Relaxed structures: P63/mmc Ta3AlC2(0001) on Fm-3m Rb2Te(111)

4 cells of Ta3AlC2(0001) on 1 of Rb2Te(111), with [2-1-10] along [10-1]; the film is strained by −2.6% and −2.6% in the plane and +2.1% along its normal. The learned potential PET-MAD placed the film on the substrate, for up to three pairs of terminations. DFT then relaxed up to 6 Å on each side of the interface, with the rest of the substrate held and the rest of the film rigid, and the same atoms of each slab alone.

The interface (8 Al, 16 C, 8 Rb, 24 Ta and 4 Te atoms), relaxed in r2SCAN+rVV10:
60
Lattice="6.0023 0 0 -3.0011 5.1981 0 0 0 50.4" pbc="T T F"
Rb -0.002 3.47 7.485
Te -0.002 0.004 8.666
Rb 3.005 1.74 9.934
Rb 0 0 12.369
Te 3.001 1.733 13.594
Rb 0 3.465 14.819
Rb 3.001 1.733 17.269
Te 0 3.465 18.495
Rb 0 0 19.72
Rb -0.003 3.449 22.274
Rb 2.998 1.718 22.6
Te 2.998 5.181 23.293
Ta 0.004 1.713 25.705
Ta -1.5 4.312 25.703
Ta 1.502 4.309 25.705
Ta 3.006 1.71 25.786
C 1.495 0.837 26.985
C 4.52 0.836 26.984
C 0.005 3.443 26.984
C 3.007 3.455 26.985
Ta 1.506 2.576 28.308
Ta 4.507 2.576 28.306
Ta 0.005 5.175 28.306
Ta 3.007 5.175 28.32
C 0.008 1.709 29.655
C 3.009 1.709 29.654
C -1.492 4.307 29.655
C 1.508 4.307 29.655
Ta 1.514 0.839 30.956
Ta 4.515 0.839 30.956
Ta 0.013 3.438 30.956
Ta 3.014 3.438 30.956
Al 1.514 2.572 33.208
Al 4.515 2.572 33.208
Al 0.013 5.171 33.208
Al 3.014 5.171 33.208
Ta 1.514 0.841 35.459
Ta 4.515 0.841 35.459
Ta 0.013 3.44 35.459
Ta 3.014 3.44 35.459
C 0.013 1.707 36.771
C 3.014 1.707 36.771
C -1.488 4.306 36.771
C 1.513 4.306 36.771
Ta 1.514 2.573 38.099
Ta 4.515 2.573 38.099
Ta 0.013 5.172 38.099
Ta 3.014 5.172 38.099
C 1.512 0.839 39.429
C 4.513 0.839 39.429
C 0.012 3.438 39.429
C 3.013 3.438 39.429
Ta 0.01 1.706 40.72
Ta 3.011 1.706 40.72
Ta -1.49 4.305 40.72
Ta 1.511 4.305 40.72
Al 1.511 2.565 42.947
Al 4.512 2.565 42.947
Al 0.011 5.164 42.947
Al 3.012 5.164 42.947

The strained slab of P63/mmc Ta3AlC2(0001) alone (8 Al, 16 C and 24 Ta atoms), relaxed in r2SCAN+rVV10:
48
Lattice="6.0023 0 0 -3.0011 5.1981 0 0 0 30.72" pbc="T T F"
Ta -0.001 1.713 6.763
Ta 3 1.713 6.763
Ta -1.502 4.312 6.763
Ta 1.499 4.312 6.763
C 1.498 0.848 8.016
C 4.499 0.848 8.016
C -0.003 3.447 8.016
C 2.999 3.447 8.016
Ta 1.498 2.58 9.338
Ta 4.5 2.58 9.338
Ta -0.002 5.179 9.338
Ta 2.999 5.179 9.338
C 0 1.712 10.687
C 3.001 1.712 10.687
C -1.5 4.311 10.687
C 1.501 4.311 10.687
Ta 1.504 0.844 11.995
Ta 4.505 0.844 11.995
Ta 0.003 3.443 11.995
Ta 3.004 3.443 11.995
Al 1.504 2.577 14.248
Al 4.505 2.577 14.248
Al 0.003 5.176 14.248
Al 3.004 5.176 14.248
Ta 1.504 0.846 16.499
Ta 4.505 0.846 16.499
Ta 0.003 3.445 16.499
Ta 3.004 3.445 16.499
C 0.003 1.712 17.811
C 3.004 1.712 17.811
C -1.497 4.311 17.811
C 1.504 4.311 17.811
Ta 1.504 2.578 19.139
Ta 4.505 2.578 19.139
Ta 0.003 5.177 19.139
Ta 3.004 5.177 19.139
C 1.502 0.844 20.469
C 4.503 0.844 20.469
C 0.002 3.443 20.469
C 3.003 3.443 20.469
Ta 0 1.711 21.76
Ta 3.002 1.711 21.76
Ta -1.5 4.31 21.76
Ta 1.501 4.31 21.76
Al 1.501 2.57 23.986
Al 4.503 2.57 23.986
Al 0.001 5.169 23.986
Al 3.002 5.169 23.986

The interface (8 Al, 16 C, 8 Rb, 24 Ta and 4 Te atoms), relaxed in r2SCAN+rVV10:
60
Lattice="6.0023 0 0 -3.0011 5.1981 0 0 0 50.4" pbc="T T F"
Rb -0.002 3.47 7.332
Te -0.002 0.004 8.513
Rb 3.005 1.74 9.78
Rb 0 0 12.215
Te 3.001 1.733 13.44
Rb 0 3.465 14.665
Rb 3.001 1.733 17.116
Te 0 3.465 18.341
Rb 0 0 19.566
Rb 0.004 3.437 22.279
Rb 3.003 1.706 22.703
Te 3.003 5.17 22.97
Al -2.954 5.136 25.778
Al 1.535 2.546 25.914
Al -1.447 2.559 25.909
Al 0.032 5.12 25.908
Ta 1.539 0.802 28.115
Ta 4.55 0.804 28.108
Ta 3.046 3.413 28.115
Ta 0.044 3.406 28.176
C 0.045 1.669 29.423
C 3.047 1.672 29.41
C -1.457 4.272 29.425
C 1.548 4.273 29.423
Ta -2.956 5.137 30.745
Ta -1.458 2.536 30.756
Ta 1.55 2.536 30.756
Ta 0.046 5.141 30.756
C 1.546 0.806 32.068
C 4.547 0.806 32.068
C 0.045 3.405 32.068
C 3.046 3.405 32.068
Ta 0.045 1.672 33.379
Ta 3.046 1.672 33.379
Ta -1.455 4.271 33.379
Ta 1.546 4.271 33.379
Al -1.455 2.538 35.63
Al 1.546 2.538 35.63
Al -2.955 5.137 35.63
Al 0.046 5.137 35.63
Ta 0.045 1.672 37.88
Ta 3.046 1.672 37.88
Ta -1.455 4.271 37.88
Ta 1.546 4.271 37.88
C 1.547 0.805 39.185
C 4.548 0.805 39.185
C 0.046 3.404 39.185
C 3.047 3.404 39.185
Ta -1.453 2.538 40.536
Ta 1.548 2.538 40.536
Ta -2.954 5.137 40.536
Ta 0.047 5.137 40.536
C 0.048 1.673 41.855
C 3.049 1.673 41.855
C -1.453 4.272 41.855
C 1.549 4.272 41.855
Ta 1.549 0.812 43.14
Ta 4.55 0.812 43.14
Ta 0.049 3.412 43.14
Ta 3.05 3.412 43.14

The strained slab of P63/mmc Ta3AlC2(0001) alone (8 Al, 16 C and 24 Ta atoms), relaxed in r2SCAN+rVV10:
48
Lattice="6.0023 0 0 -3.0011 5.1981 0 0 0 30.72" pbc="T T F"
Al -1.454 2.533 6.72
Al 1.547 2.533 6.719
Al -2.955 5.132 6.719
Al 0.047 5.132 6.719
Ta 1.546 0.801 8.969
Ta 4.547 0.801 8.969
Ta 0.046 3.4 8.969
Ta 3.047 3.4 8.969
C 0.047 1.667 10.262
C 3.048 1.667 10.262
C -1.453 4.266 10.262
C 1.548 4.266 10.262
Ta -1.454 2.534 11.596
Ta 1.547 2.534 11.596
Ta -2.954 5.133 11.596
Ta 0.047 5.133 11.596
C 1.547 0.801 12.911
C 4.548 0.801 12.911
C 0.047 3.4 12.911
C 3.048 3.4 12.911
Ta 0.047 1.667 14.223
Ta 3.048 1.667 14.223
Ta -1.454 4.266 14.223
Ta 1.547 4.266 14.223
Al -1.453 2.533 16.473
Al 1.548 2.533 16.473
Al -2.954 5.132 16.473
Al 0.047 5.132 16.473
Ta 0.047 1.667 18.723
Ta 3.048 1.667 18.723
Ta -1.454 4.266 18.723
Ta 1.548 4.266 18.723
C 1.548 0.8 20.028
C 4.55 0.8 20.028
C 0.048 3.399 20.028
C 3.049 3.399 20.028
Ta -1.452 2.533 21.379
Ta 1.549 2.533 21.379
Ta -2.952 5.132 21.379
Ta 0.049 5.132 21.379
C 0.05 1.669 22.698
C 3.051 1.669 22.698
C -1.451 4.268 22.698
C 1.55 4.268 22.698
Ta 1.551 0.807 23.983
Ta 4.552 0.807 23.983
Ta 0.05 3.407 23.983
Ta 3.051 3.407 23.983
